Relaxed point defects in Na3H5Se4O16 (P-1)

Each is one defect in a periodic cell, named by the atoms that it adds and removes. Nearby atoms may have rearranged, and its site needn't be the most stable one. Unless it was free, the lattice is the bulk crystal's, which may come from another functional.

As in place of one Se atom (AsH15Na9O48Se11, charge -1), loosely relaxed in r2SCAN:
84
Lattice="3.6124 4.5436 8.5503 7.7975 -6.9853 0.02 6.1058 2.4473 -8.5899" pbc="T T T"
Se 11.308 -2.557 -7.047
O 6.58 0.79 -6.987
O 12.701 -3.392 -6.838
O 9.126 0.731 -6.267
O 10.45 -2.269 -5.692
Se 7.515 0.614 -5.655
H 9.731 0.685 -5.464
Na 14.157 -2.964 -4.979
O 13.151 -0.932 -4.978
O 7.331 -0.848 -4.964
O 7.325 1.869 -4.609
O 4.626 0.545 -4.003
O 10.42 0.578 -3.98
O 12.393 -3.729 -3.615
Na 5.559 -1.614 -3.596
Na 11.418 -1.568 -3.625
H 10.011 -5.273 -3.12
H 8.035 1.772 -3.124
O 9.294 -2.266 -2.859
O 15.083 -2.311 -2.877
Se 4.429 1.795 -2.949
Se 10.251 1.836 -2.938
O 10.615 -5.326 -2.317
O 8.64 1.742 -2.321
O 7.009 -1.166 -1.73
O 12.823 -1.228 -1.706
O 5.368 1.613 -1.621
O 11.176 1.649 -1.6
Se 8.449 -1.901 -1.524
Se 14.328 -1.838 -1.512
H 7.801 -4.084 -1.029
H 5.979 3.001 -1.009
H 11.82 2.975 -1.024
O 9.432 -0.89 -0.584
O 3.578 -0.828 -0.573
O 15.274 -0.817 -0.633
O 8.271 -3.26 -0.532
O 6.38 3.77 -0.5
O 12.23 3.76 -0.521
H 8.812 -0.125 -0.039
H 2.907 0.002 0.003
Na 5.87 0.011 -0.014
Na 11.703 -0.003 -0.027
Na 17.431 0 -0.007
H 14.478 0.245 0.077
O 11.128 -3.766 0.483
O 9.198 3.192 0.466
O 5.405 -3.663 0.627
O 2.245 0.826 0.578
O 8.109 0.801 0.572
O 13.888 0.927 0.592
H 11.547 -2.979 0.977
H 9.598 3.976 0.969
H 5.931 -2.494 1.247
Se 9.055 1.817 1.485
Se 3.202 1.855 1.491
O 12.167 -1.66 1.567
O 6.317 -1.586 1.606
O 4.684 1.203 1.679
O 10.547 1.185 1.682
O 6.918 5.17 2.257
O 8.925 -1.67 2.352
O 8.268 2.24 2.844
O 2.405 2.257 2.844
Se 13.104 -1.859 2.896
As 7.322 -1.893 2.962
H 9.549 -1.726 3.128
H 7.522 5.178 3.062
Na 11.99 1.543 3.581
Na 6.129 1.557 3.594
O 5.075 3.675 3.577
O 12.976 -0.587 3.926
O 7.015 -0.572 4.013
O 10.298 -1.829 4.639
H 7.6 -0.638 4.933
O 4.34 0.853 4.965
O 10.274 0.876 5.002
Na 3.28 2.99 4.977
Se 9.941 -0.587 5.668
O 7.022 2.313 5.694
O 8.336 -0.685 6.065
O 4.748 3.335 6.881
O 10.874 -0.751 7.039
Se 6.234 2.692 7.06

As in place of one Se atom (AsH15Na9O48Se11, charge +1), loosely relaxed in r2SCAN:
84
Lattice="3.6124 4.5436 8.5503 7.7975 -6.9853 0.02 6.1058 2.4473 -8.5899" pbc="T T T"
Se 11.311 -2.627 -7.082
O 6.402 0.838 -6.892
O 12.793 -3.265 -6.843
O 8.988 0.711 -6.502
H 9.701 0.42 -5.893
O 10.55 -2.097 -5.732
Se 7.464 0.561 -5.7
Na 14.277 -2.959 -5.014
O 7.404 -0.849 -4.919
O 13.139 -0.506 -4.628
O 7.411 1.859 -4.626
O 10.865 0.689 -4.262
O 4.703 0.545 -3.994
H 8.083 1.62 -3.692
O 12.544 -3.737 -3.648
Na 5.572 -1.603 -3.567
Na 11.383 -1.816 -3.502
H 10.093 -5.178 -3.154
Se 4.519 1.803 -2.952
Se 10.367 1.883 -3.015
O 9.267 -2.209 -2.855
O 15.119 -2.234 -2.844
O 8.831 1.344 -2.739
O 10.694 -5.236 -2.346
O 6.994 -1.213 -1.652
O 12.809 -1.23 -1.685
O 11.346 1.616 -1.749
O 5.437 1.635 -1.608
Se 8.463 -1.888 -1.484
Se 14.295 -1.866 -1.495
H 7.865 -4.039 -1.004
H 6.005 2.957 -1.004
H 11.981 3.05 -1.025
O 15.25 -0.823 -0.574
O 3.639 -0.75 -0.606
O 8.351 -3.279 -0.509
O 9.438 -0.905 -0.51
O 6.397 3.753 -0.495
O 12.282 3.835 -0.497
Na 7.811 -6.914 0.021
H 8.813 -0.127 0.015
H 14.635 -0.058 -0.003
Na 5.863 -0.003 0.016
Na 11.727 0.057 -0.006
H 2.93 0.156 0.045
O 9.223 3.154 0.28
O 5.36 -3.75 0.436
O 11.155 -3.688 0.536
O 8.103 0.783 0.626
O 13.957 0.85 0.635
O 2.316 0.897 0.61
H 9.484 3.979 0.772
H 5.565 -2.919 0.99
H 11.597 -2.896 1.012
Se 9.069 1.87 1.435
O 12.204 -1.571 1.548
Se 3.303 1.923 1.526
O 10.559 1.245 1.644
O 4.792 1.283 1.671
O 5.816 -1.602 1.755
O 6.933 5.261 2.281
O 8.343 2.465 2.759
Se 13.111 -1.745 2.899
O 2.528 2.24 2.908
O 8.236 -3.04 3.123
H 7.545 5.206 3.076
As 6.278 -1.471 3.327
Na 12 1.569 3.536
Na 6.228 1.888 3.523
O 5.055 3.806 3.601
H 8.916 -2.572 3.7
O 12.971 -0.479 3.934
O 7.084 -0.159 3.921
O 10.102 -1.874 4.613
O 4.355 0.899 4.903
O 10.24 0.855 4.91
Na 3.356 3.069 5.025
H 7.757 -0.373 5.384
Se 9.955 -0.585 5.615
O 7.034 2.33 5.687
O 8.329 -0.572 6.192
O 4.786 3.375 6.906
O 10.861 -0.783 6.97
Se 6.294 2.77 7.062

As in place of one Se atom (AsH15Na9O48Se11, charge +3), loosely relaxed in r2SCAN:
84
Lattice="3.6124 4.5436 8.5503 7.7975 -6.9853 0.02 6.1058 2.4473 -8.5899" pbc="T T T"
Se 11.215 -2.478 -7.215
O 12.558 -3.33 -6.914
O 6.459 0.806 -6.892
H 9.539 -0.347 -6.264
O 9.125 0.558 -6.34
O 10.387 -1.894 -5.924
Se 7.529 0.491 -5.708
Na 14.241 -3.172 -5.336
O 7.35 -0.914 -4.932
O 13.149 -0.852 -4.825
O 7.501 1.821 -4.673
O 11.012 0.556 -4.095
O 4.732 0.567 -4.04
O 12.579 -3.693 -3.7
H 8.153 1.592 -3.733
Na 11.213 -1.854 -3.511
Na 5.551 -1.526 -3.478
H 10.079 -5.185 -3.304
O 14.716 -1.735 -3.35
Se 4.46 1.838 -3.072
Se 10.415 1.825 -2.965
O 9.163 -2.239 -2.743
O 8.863 1.304 -2.741
O 10.655 -5.199 -2.461
Se 14.106 -1.755 -1.55
O 12.556 -1.289 -1.641
O 5.347 1.661 -1.634
O 11.329 1.657 -1.637
O 6.903 -1.236 -1.523
H 5.873 2.559 -1.457
Se 8.416 -1.813 -1.366
O 6.7 3.7 -1.193
H 11.924 3.06 -0.91
O 15.083 -0.662 -0.82
H 7.996 -3.939 -0.731
O 3.532 -0.702 -0.557
O 9.355 -0.75 -0.485
O 12.268 3.848 -0.402
O 8.394 -3.146 -0.278
H 14.316 0.387 -0.097
Na 9.6 6.885 -0.039
Na 5.757 -0.007 0.13
H 8.65 0.036 0.131
Na 11.497 0.015 0.057
H 2.827 0.115 0.103
O 5.444 -3.628 0.34
O 11.209 -3.777 0.438
O 13.759 1.089 0.443
O 9.252 3.089 0.435
O 2.207 0.872 0.727
O 7.991 0.808 0.758
H 11.659 -2.988 0.888
H 9.547 3.921 0.905
H 5.672 -2.812 0.959
O 12.33 -1.635 1.438
Se 3.231 1.934 1.547
Se 9.017 1.839 1.594
O 5.894 -1.672 1.83
O 10.444 1.084 1.837
O 4.684 1.247 1.794
O 7.069 5.194 2.07
Se 13.278 -1.779 2.765
H 7.703 5.131 2.833
O 10.221 -4.54 2.884
O 8.279 2.432 2.905
As 6.31 -1.669 3.415
Na 11.98 1.553 3.587
Na 6.223 1.74 3.608
O 5.219 3.825 3.558
O 13.171 -0.45 3.739
H 10.169 -1.461 3.777
O 7.238 -0.434 3.998
O 8.264 -3.004 4.585
O 10.479 -1.699 4.677
O 4.41 0.793 4.851
Na 3.517 3.003 4.907
O 10.251 0.968 5.016
H 7.823 -0.533 5.255
Se 10.017 -0.423 5.789
O 7.037 2.315 5.769
O 8.392 -0.65 6.166
O 4.723 3.304 6.9
O 10.899 -0.757 7.098
Se 6.245 2.753 7.114

As in place of one Se atom (AsH15Na9O48Se11, atomic moments summing to 0.8 μB), loosely relaxed in r2SCAN:
84
Lattice="3.6124 4.5436 8.5503 7.7975 -6.9853 0.02 6.1058 2.4473 -8.5899" pbc="T T T"
Na 13.894 -4.515 -8.54
Se 11.234 -2.671 -7.061
O 6.578 0.796 -6.994
O 12.731 -3.296 -6.86
O 9.124 0.713 -6.281
O 10.482 -2.206 -5.693
Se 7.515 0.614 -5.662
H 9.731 0.679 -5.48
Na 14.185 -2.973 -5.017
O 7.318 -0.843 -4.963
O 13.206 -0.802 -4.86
O 7.332 1.874 -4.622
O 4.603 0.569 -4.026
O 10.441 0.58 -3.991
O 12.434 -3.704 -3.594
Na 5.541 -1.574 -3.595
Na 11.361 -1.587 -3.604
H 10.002 -5.243 -3.144
H 8.049 1.777 -3.15
Se 4.422 1.806 -2.957
Se 10.264 1.845 -2.959
O 15.142 -2.306 -2.916
O 9.262 -2.292 -2.829
O 10.602 -5.287 -2.339
O 8.651 1.764 -2.342
O 6.988 -1.203 -1.691
O 12.829 -1.247 -1.71
O 5.341 1.577 -1.622
O 11.198 1.66 -1.625
Se 8.465 -1.858 -1.484
As 14.375 -1.913 -1.477
H 5.935 2.911 -1
H 11.784 2.997 -1.013
H 7.918 -3.991 -0.929
O 3.576 -0.827 -0.577
O 9.43 -0.818 -0.59
O 15.344 -0.833 -0.586
O 6.345 3.691 -0.508
O 12.186 3.78 -0.508
O 8.328 -3.204 -0.434
H 14.748 -0.154 -0.073
H 2.905 0.017 -0.004
Na 5.823 -0.035 0.014
H 8.767 0.002 -0.017
Na 11.726 0.068 -0.011
O 11.172 -3.774 0.447
O 9.171 3.231 0.445
O 5.276 -3.75 0.492
O 2.25 0.842 0.561
O 8.091 0.833 0.564
O 13.89 0.849 0.622
H 11.57 -2.981 0.945
H 9.585 4.015 0.946
H 5.693 -2.992 1.002
O 12.161 -1.644 1.53
Se 3.212 1.866 1.475
Se 9.04 1.867 1.476
O 6.312 -1.644 1.66
O 4.679 1.192 1.688
O 10.522 1.224 1.68
O 8.862 -1.706 2.348
O 6.904 5.247 2.251
O 2.404 2.301 2.811
O 8.244 2.285 2.827
Se 13.086 -1.827 2.871
Se 7.258 -1.808 2.983
H 9.47 -1.751 3.147
H 7.504 5.221 3.062
O 5.083 3.701 3.545
Na 6.132 1.592 3.577
Na 11.985 1.587 3.571
O 12.901 -0.573 3.917
O 7.076 -0.536 4.01
O 10.169 -1.876 4.645
O 10.195 0.843 4.95
O 4.359 0.856 4.937
Na 3.342 2.983 4.939
H 7.787 -0.649 5.479
Se 10.004 -0.601 5.673
O 7.031 2.28 5.709
O 8.39 -0.697 6.287
O 4.754 3.359 6.851
O 10.943 -0.774 7.001
Se 6.229 2.696 7.058

As in place of one Se atom (AsH15Na9O48Se11, charge +2, atomic moments summing to 0.8 μB), loosely relaxed in r2SCAN:
84
Lattice="3.6124 4.5436 8.5503 7.7975 -6.9853 0.02 6.1058 2.4473 -8.5899" pbc="T T T"
Se 11.249 -2.71 -7.132
O 6.644 0.931 -7.017
O 12.738 -3.31 -6.881
O 9.147 0.667 -6.285
O 10.369 -2.356 -5.819
Se 7.585 0.619 -5.612
H 9.791 0.683 -5.481
Na 14.179 -2.925 -5.087
O 7.215 -0.836 -5.027
O 13.143 -0.828 -4.933
O 7.384 1.891 -4.623
O 10.499 0.56 -4.125
O 4.642 0.73 -3.854
Na 11.272 -1.609 -3.806
Na 5.434 -1.533 -3.58
O 12.533 -3.529 -3.478
H 10.01 -5.101 -3.084
H 8.133 1.641 -3.007
Se 10.366 1.757 -3.002
O 9.196 -2.186 -2.917
Se 4.421 2.001 -2.851
O 14.88 -2.122 -2.837
O 10.608 -5.046 -2.257
O 8.8 1.503 -2.283
O 7.906 4.052 -2.178
O 6.928 -1.109 -1.743
O 11.384 1.522 -1.742
Se 8.362 -1.851 -1.573
O 5.328 1.767 -1.46
H 7.793 -4.009 -1.105
H 11.874 2.951 -1.06
H 5.663 2.731 -0.865
O 8.217 -3.215 -0.581
O 9.373 -0.861 -0.597
O 3.501 -0.822 -0.589
O 12.095 3.771 -0.514
As 7.497 4.363 -0.374
O 15.559 -0.992 -0.231
H 8.78 -0.148 -0.169
Na 7.873 -6.744 -0.056
O 6.032 3.633 -0.113
Na 5.712 -0.067 0.042
H 2.882 -0.011 -0.02
Na 11.626 0.116 0.101
H 14.644 -0.075 0.171
O 5.236 -3.806 0.427
O 8.856 3.533 0.407
O 11.055 -3.702 0.515
O 13.975 0.738 0.47
O 7.869 0.95 0.519
O 2.225 0.864 0.594
H 5.655 -3.019 0.937
H 11.463 -2.936 1.023
H 9.841 4.64 1.175
Se 8.785 1.964 1.415
O 10.356 1.573 1.461
Se 3.174 1.896 1.504
O 6.232 -1.725 1.572
O 12.065 -1.521 1.691
O 4.657 1.249 1.679
O 8.791 -1.744 2.236
O 6.844 5.337 2.364
O 8.087 2.452 2.788
Se 7.197 -1.841 2.895
O 2.396 2.284 2.875
H 9.409 -1.777 3.029
Se 13.014 -1.763 3.001
H 7.448 5.322 3.162
Na 11.868 1.571 3.535
Na 6.045 1.583 3.576
O 5.065 3.741 3.622
O 7.022 -0.542 3.886
O 12.875 -0.525 4.076
O 10.126 -1.856 4.533
O 10.084 0.875 4.839
Na 3.333 3.023 4.909
O 4.32 0.81 4.973
H 7.706 -0.665 5.39
Se 9.912 -0.584 5.55
O 6.955 2.276 5.703
O 8.318 -0.697 6.189
O 10.863 -0.722 6.883
O 4.671 3.351 6.868
Se 6.15 2.691 7.045

One O vacancy (H15Na9O47Se12), relaxed in r2SCAN:
83
Lattice="3.6124 4.5436 8.5503 7.7975 -6.9853 0.02 21.7007 -11.5233 -8.55" pbc="T T T"
Se 26.895 -16.614 -6.984
O 22.203 -13.16 -7.034
O 20.556 -10.31 -6.824
O 24.686 -13.3 -6.327
O 18.275 -9.243 -5.678
H 25.329 -13.233 -5.59
Se 23.108 -13.319 -5.536
O 15.087 -7.894 -5.143
O 28.595 -14.751 -4.935
Na 21.949 -9.728 -4.935
O 12.6 -6.311 -4.014
O 25.727 -13.322 -3.776
O 20.257 -10.632 -3.589
Na 13.4 -8.539 -3.629
Na 19.108 -8.497 -3.487
H 10.068 -5.22 -3.205
Se 20.083 -12.098 -2.919
O 17.02 -9.335 -2.876
O 22.904 -9.179 -2.868
Se 25.9 -12.051 -2.782
O 10.667 -5.307 -2.399
O 24.373 -11.94 -1.982
O 20.655 -8.196 -1.652
O 14.823 -8.146 -1.74
O 27.034 -12.325 -1.627
O 13.153 -5.288 -1.575
Se 16.287 -8.827 -1.522
Se 22.158 -8.785 -1.484
H 24.508 -11.452 -1.12
H 27.556 -11.018 -1.032
H 21.609 -10.927 -0.976
H 7.907 -3.962 -1.018
O 17.265 -7.838 -0.655
O 11.42 -7.81 -0.629
O 23.101 -7.775 -0.592
O 22.085 -10.184 -0.49
O 27.882 -10.184 -0.533
O 8.272 -3.188 -0.496
H 10.804 -7.119 -0.107
Na 19.412 -7.052 0.002
Na 13.649 -6.958 -0.034
Na 7.801 -6.934 -0.034
H 22.328 -6.818 0.099
H 16.41 -6.87 0.177
O 24.925 -10.865 0.455
O 5.325 -3.762 0.515
O 11.051 -3.767 0.534
O 10.009 -6.162 0.582
O 21.727 -6.11 0.626
O 15.828 -6.204 0.694
H 11.516 -3.022 1.026
H 5.695 -2.946 1.004
H 25.539 -9.518 1.169
Se 10.952 -5.177 1.5
Se 16.897 -5.105 1.506
O 19.989 -8.651 1.59
O 6.219 -1.608 1.588
O 12.448 -5.786 1.673
O 18.274 -5.931 1.754
O 22.515 -8.71 2.325
O 8.758 -1.766 2.305
O 16.059 -4.661 2.815
O 10.202 -4.833 2.899
Se 7.154 -1.789 2.914
Se 13.105 -1.826 2.905
H 23.126 -8.739 3.114
H 9.367 -1.755 3.107
Na 13.936 -5.381 3.526
Na 19.741 -5.43 3.571
O 12.912 -3.267 3.62
O 20.712 -7.55 3.949
O 6.991 -0.545 3.955
O 10.138 -1.856 4.537
O 17.937 -6.147 4.923
Na 11.117 -3.989 4.952
O 4.441 0.894 5.028
H 7.76 -0.672 5.483
Se 9.981 -0.614 5.592
O 14.874 -4.657 5.664
O 8.389 -0.726 6.253
O 12.592 -3.637 6.852
O 10.943 -0.805 6.89
Se 6.259 2.682 6.983
